Relaxed structures: C2/c ZnSiO3(100) on Fd-3m C(111)

1 cell of ZnSiO3(100) on 8 of C(111), with [001] along [10-1]; the film is strained by −4.3% and −4.8% in the plane and +3.9% along its normal. The learned potential PET-MAD placed the film on the substrate, for up to three pairs of terminations. DFT then relaxed up to 6 Å on each side of the interface, with the rest of the substrate held and the rest of the film rigid, and the same atoms of each slab alone.

The slab of Fd-3m C(111) alone (112 C and 8 H atoms), relaxed in r2SCAN+rVV10:
120
Lattice="5.0329 0 0 0 8.7173 0 0 0 28" pbc="T T F"
H 1.26 0.726 7.018
H 3.776 0.726 7.018
H 0.002 2.905 7.018
H 2.518 2.905 7.018
H 1.26 5.085 7.018
H 3.776 5.085 7.018
H 0.002 7.264 7.018
H 2.518 7.264 7.018
C 1.259 0.726 8.118
C 3.775 0.726 8.118
C 0 2.905 8.118
C 2.517 2.905 8.118
C 1.259 5.085 8.118
C 3.775 5.085 8.118
C 0 7.264 8.118
C 2.517 7.264 8.118
C 0.001 1.452 8.602
C 2.517 1.452 8.602
C 1.259 3.631 8.602
C 3.775 3.631 8.602
C 0.001 5.811 8.602
C 2.517 5.811 8.602
C 1.259 7.99 8.602
C 3.775 7.99 8.602
C 0 1.452 10.144
C 2.517 1.452 10.144
C 1.258 3.632 10.144
C 3.775 3.632 10.144
C 0 5.811 10.144
C 2.517 5.811 10.144
C 1.258 7.99 10.144
C 3.775 7.99 10.144
C 0 0 10.656
C 2.517 0 10.656
C 1.259 2.179 10.656
C 3.775 2.179 10.656
C 0 4.358 10.656
C 2.517 4.358 10.656
C 1.259 6.537 10.656
C 3.775 6.537 10.656
C 0 0 12.194
C 2.517 0 12.194
C 1.258 2.179 12.194
C 3.775 2.179 12.194
C 0 4.359 12.194
C 2.517 4.359 12.194
C 1.258 6.538 12.194
C 3.775 6.538 12.194
C 1.258 0.726 12.708
C 3.775 0.726 12.708
C 0 2.906 12.708
C 2.517 2.906 12.708
C 1.258 5.085 12.708
C 3.775 5.085 12.708
C 0 7.264 12.708
C 2.517 7.264 12.708
C 1.258 0.726 14.249
C 3.775 0.726 14.249
C 0 2.906 14.249
C 2.517 2.906 14.249
C 1.258 5.085 14.249
C 3.775 5.085 14.249
C 0 7.264 14.249
C 2.517 7.264 14.249
C 0 1.453 14.762
C 2.517 1.453 14.762
C 1.258 3.632 14.762
C 3.775 3.632 14.762
C 0 5.811 14.762
C 2.517 5.811 14.762
C 1.258 7.991 14.762
C 3.775 7.991 14.762
C 0 1.453 16.303
C 2.517 1.453 16.303
C 1.258 3.632 16.303
C 3.775 3.632 16.303
C 0 5.811 16.303
C 2.517 5.811 16.303
C 1.258 7.991 16.303
C 3.775 7.991 16.303
C 0 0 16.817
C 2.517 0 16.817
C 1.258 2.179 16.817
C 3.775 2.179 16.817
C 0 4.359 16.817
C 2.517 4.359 16.817
C 1.258 6.538 16.817
C 3.775 6.538 16.817
C 2.521 0 18.374
C 1.26 2.176 18.375
C 3.777 2.18 18.374
C 2.517 4.358 18.375
C 5.032 4.358 18.374
C 1.259 6.534 18.375
C 3.776 6.539 18.375
C 0.003 8.716 18.373
C 1.261 0.722 18.858
C 3.779 0.726 18.855
C 0.003 2.905 18.858
C 2.517 2.904 18.858
C 1.257 5.081 18.859
C 3.775 5.085 18.857
C 0.003 7.264 18.859
C 2.516 7.263 18.857
C 1.255 0.72 20.548
C 3.771 0.72 20.547
C 2.512 2.899 20.546
C 5.029 2.898 20.547
C 1.255 5.077 20.547
C 3.77 5.078 20.546
C 2.514 7.258 20.546
C 5.03 7.256 20.548
C 2.513 1.446 20.815
C 5.03 1.445 20.814
C 1.254 3.625 20.814
C 3.771 3.624 20.813
C 2.512 5.805 20.813
C 5.03 5.802 20.813
C 1.255 7.983 20.812
C 3.772 7.983 20.812

The strained slab of C2/c ZnSiO3(100) alone (48 O, 16 Si and 16 Zn atoms), relaxed in r2SCAN+rVV10:
80
Lattice="5.0329 0 0 0 8.7173 0 0 0 30.72" pbc="T T F"
Zn 0.506 7.35 6.676
Zn 0.526 1.865 6.938
O 2.346 1.862 6.989
O 4.633 5.828 7.021
O 4.709 0.249 7.302
O 2.259 7.457 7.266
O 4.389 3.357 7.359
O 1.811 4.36 7.378
Si 2.798 3.14 7.824
Si 0.284 4.68 7.849
Si 2.262 7.429 8.845
Si 4.723 0.216 8.937
O 0.673 7.679 9.385
O 3.182 8.705 9.431
O 0.33 1.562 9.527
O 2.795 3.069 9.455
O 0.243 4.654 9.478
O 2.838 6.154 9.62
Zn 1.949 1.591 10.62
Zn 4.419 3.035 10.693
Zn 1.9 4.7 10.678
Zn 4.445 6.127 10.663
O 3.46 1.628 11.836
O 1.058 3.051 11.815
O 3.568 4.63 11.822
O 0.927 6.063 11.864
O 2.861 7.842 12.03
O 0.345 8.574 12.03
Si 3.898 0.266 12.566
Si 1.381 7.431 12.565
Si 1.051 3.074 13.447
Si 3.567 4.625 13.447
O 4.602 3.481 13.982
O 2.086 4.218 13.982
O 3.839 0.272 14.187
O 1.43 1.706 14.182
O 3.947 5.995 14.179
O 1.324 7.426 14.185
Zn 0.387 0.368 15.36
Zn 2.903 1.688 15.362
Zn 0.388 6.01 15.358
Zn 2.903 7.33 15.361
O 1.966 0.271 16.535
O 4.376 1.703 16.541
O 1.86 5.994 16.541
O 4.483 7.426 16.535
O 1.201 3.483 16.739
O 3.717 4.215 16.74
Si 4.754 3.073 17.274
Si 2.237 4.625 17.275
Si 1.907 0.267 18.157
Si 4.424 7.432 18.156
O 2.942 7.84 18.691
O 0.425 8.577 18.691
O 2.286 1.637 18.888
O 4.696 3.068 18.895
O 2.179 4.63 18.896
O 4.802 6.064 18.891
Zn 3.836 4.655 20.043
Zn 3.808 1.584 20.08
Zn 1.317 3 20.066
Zn 1.273 6.092 20.113
O 0.381 1.547 21.116
O 2.892 6.135 21.183
O 2.545 0.016 21.333
O 2.977 3.058 21.254
O 0.425 4.625 21.278
O 0.04 7.711 21.276
Si 3.532 7.479 21.773
Si 0.958 0.264 21.879
Si 2.937 3.023 22.886
Si 0.424 4.56 22.912
O 1.411 3.34 23.352
O 3.864 4.35 23.377
O 3.56 7.443 23.407
O 0.962 0.23 23.456
O 3.622 1.866 23.693
O 0.88 5.838 23.743
Zn 2.698 5.848 23.814
Zn 2.721 0.338 24.034
